Relaxed structures from a DFT study of these cases:
- bulk polar (Pca21) Hf0.5Zr0.5O2; ordered alloy, stress-free
- bulk rock-salt TiC; stress-free
- a shorted capacitor of polar (Pca21) Hf0.5Zr0.5O2 (001) between C-ended TiC(111) electrodes; 8 cation planes thick, ordered alloy, rock-salt TiC strained to fit the film, single domain

They can include metastable forms, forms that only their symmetry keeps from distorting, and reference structures, such as a clean host or a free molecule. Many lattices were held, and may come from another functional. Learned potentials proposed many of the starting structures, and made any amorphous part.

A periodic stack of film and electrode (40 C, 24 Hf, 96 O, 30 Ti and 24 Zr atoms), relaxed in r2SCAN+rVV10 with its third lattice vector free:
214
Lattice="5.2453 0 0 0.0046 15.1053 0 2.0498 -7.2206 28.6843" pbc="T T T"
Zr 2.29 2.511 0.016
Hf 5.206 4.961 0.042
Hf 5.158 10.054 0.027
O 3.285 0.908 0.694
O 3.471 11.04 0.687
O 0.602 1.573 0.792
O 1.022 6.564 0.781
O 0.84 11.61 0.843
O 3.623 6.082 0.924
O 1.437 9.014 1.016
O 3.972 13.598 1.01
O 4.094 8.609 1.082
O 1.346 14.052 1.124
O 4.016 3.58 1.156
O 1.392 3.959 1.202
Hf 5.404 7.581 2.44
Zr 2.692 -0.086 2.475
Hf 5.332 2.611 2.539
Zr 2.8 4.979 2.521
Zr 2.753 10.034 2.452
Hf 5.373 12.711 2.461
O 4.482 0.907 3.185
O 1.873 1.633 3.166
O 1.896 6.643 3.24
O 4.509 11.002 3.166
O 1.87 11.689 3.205
O 4.556 5.974 3.298
O 1.15 9.001 3.646
O 3.812 3.596 3.744
O 1.171 3.985 3.748
O 3.797 8.632 3.668
O 3.796 13.644 3.662
O 1.154 14.054 3.706
Hf 5.014 -0.085 5.002
Zr 2.403 2.601 5.035
Zr 2.435 7.642 5.018
Hf 5.042 9.977 4.974
Zr 2.411 12.66 5.02
Hf 5.063 4.95 5.066
O 3.247 0.862 5.646
O 0.617 1.63 5.672
O 3.293 5.934 5.719
O 3.283 10.937 5.656
O 0.64 11.677 5.683
O 0.684 6.64 5.764
O 3.978 -1.477 6.229
O 1.326 -1.053 6.237
O 1.355 9.024 6.242
O 3.983 3.571 6.277
O 1.349 3.979 6.28
O 4.01 8.606 6.254
Zr 2.74 -0.084 7.53
Hf 5.376 2.617 7.547
Zr 2.771 9.995 7.538
Hf 5.376 12.678 7.525
Zr 2.753 4.973 7.564
Hf 5.397 7.662 7.553
O 4.535 0.884 8.149
O 1.916 1.673 8.139
O 1.924 11.729 8.138
O 4.533 5.958 8.243
O 4.539 10.953 8.202
O 1.901 6.692 8.258
O 3.831 -1.471 8.754
O 1.182 -1.043 8.759
O 3.831 3.592 8.802
O 1.189 4.005 8.791
O 3.845 8.609 8.827
O 1.202 9.039 8.82
Zr 2.415 -2.432 10.048
Hf 5.022 -0.075 10.022
Zr 2.408 2.592 10.063
Hf 5.048 4.945 10.063
Zr 2.412 7.684 10.114
Hf 5.024 9.974 10.085
O 3.216 0.83 10.588
O 5.818 1.696 10.599
O 5.854 11.736 10.591
O 3.28 10.94 10.721
O 3.296 5.954 10.765
O 5.907 6.655 10.806
O 3.941 -1.464 11.256
O 1.312 -1.007 11.27
O 3.986 3.583 11.322
O 1.324 4.003 11.306
O 3.963 8.622 11.411
O 1.335 9.043 11.4
Hf 5.364 -2.417 12.448
Zr 2.768 -0.098 12.565
Hf 5.39 2.551 12.552
Zr 2.751 4.935 12.552
Hf 5.373 7.654 12.614
Zr 2.789 10.046 12.705
O 1.977 -3.221 12.923
O 4.636 0.726 12.944
O 2.01 1.749 12.92
O 4.743 10.909 13.213
O 4.517 5.925 13.357
O 1.88 6.64 13.373
O 3.911 -1.576 13.782
O 1.187 -1.114 13.816
O 3.833 3.544 13.819
O 1.249 4.006 13.817
O 1.146 8.985 13.942
O 3.917 8.47 13.987
O 2.926 10.625 14.818
Zr 2.394 -2.463 14.945
Hf 4.996 -0.123 15.01
Zr 2.365 2.47 14.999
Hf 5.018 4.787 15.031
O 3.011 0.541 15.064
O 5.629 1.83 15.09
Zr 2.297 7.729 15.11
Hf 4.827 10.032 15.201
O 3.649 6.107 16.07
O 6.235 6.334 16.086
O 6.26 -3.682 16.168
O 3.855 -1.6 16.258
O 1.222 -1.187 16.325
O 3.836 3.553 16.33
O 1.201 3.897 16.323
O 6.165 8.842 16.474
O 3.584 8.634 16.555
O 3.941 -4.058 16.978
O 4.671 0.604 17.088
O 2.031 1.76 17.115
Zr 2.765 -0.033 17.308
Hf 4.928 7.34 17.313
Hf 5.381 2.401 17.36
Zr 2.527 4.948 17.464
Hf 5.206 -2.535 17.573
Zr 2.258 10.152 17.569
C 4.66 4.276 18.766
C 2.021 7.526 18.769
C 2.169 -1.636 18.894
C 5.818 4.947 18.872
C 3.167 6.83 18.857
C 3.336 -2.248 19.027
C 6.236 -1.03 19.103
C 6.094 8.032 19.125
C 6.037 -4.04 19.181
C 3.484 3.713 19.151
O 3.363 0.617 19.417
O 5.941 2.046 19.396
O 3.347 9.681 19.362
Ti 4.314 -3.994 20.432
Ti 4.255 -0.896 20.534
Ti 1.65 0.605 20.545
Ti 1.666 3.565 20.507
Ti 4.263 8.149 20.495
Ti 1.636 9.695 20.513
Ti 1.593 -2.54 20.647
Ti 4.252 2.042 20.557
Ti 1.625 6.575 20.632
Ti 4.248 5.105 20.65
C 2.527 -3.979 21.729
C 5.112 -2.441 21.694
C 2.527 -0.93 21.729
C 5.135 0.58 21.719
C 2.494 2.1 21.712
C 5.135 3.604 21.724
C 2.504 5.075 21.736
C 5.137 6.638 21.711
C 2.521 8.098 21.699
C 5.117 9.636 21.667
Ti 3.396 -5.468 22.955
Ti 6.016 -3.972 22.992
Ti 3.38 -2.462 22.97
Ti 6.027 -0.919 22.972
Ti 3.368 0.593 22.992
Ti 5.993 2.094 23.005
Ti 3.362 3.592 23.024
Ti 6.014 5.093 22.995
Ti 3.407 6.603 22.985
Ti 6.02 8.126 22.954
C 6.878 -5.443 24.248
C 4.23 -0.914 24.226
C 4.295 8.13 24.234
C 4.268 -4.001 24.256
C 6.922 -2.428 24.274
C 6.87 0.573 24.325
C 4.222 2.096 24.263
C 6.898 3.617 24.327
C 4.223 5.126 24.288
C 6.909 6.583 24.262
Ti 5.129 -2.44 25.198
Ti 2.499 8.166 25.299
Ti 5.185 -5.526 25.415
Ti 5.043 0.556 25.421
Ti 5.143 3.691 25.372
Ti 5.172 6.607 25.435
Ti 2.524 -0.916 25.51
Ti 2.514 2.032 25.475
Ti 2.454 5.159 25.535
Ti 2.624 -3.913 25.656
O 3.419 0.613 26.599
O 5.842 5.105 26.627
O 6.16 7.981 26.618
C 3.348 -5.584 26.738
C 3.576 6.924 26.827
C 3.677 -2.624 26.943
C 5.535 -1.005 26.894
C 6.118 -3.341 27.031
C 5.826 2.097 26.968
C 3.538 3.391 27.036
C 3.497 -6.822 27.212
O 5.788 -4.68 27.202
C 5.05 -2.34 27.229
C 4.652 2.681 27.181
O 6.837 -0.771 27.315
O 2.684 6.072 27.51
Zr 4.445 5.346 28.529
Zr 4.66 0.319 28.596
Hf 7.007 7.855 28.622
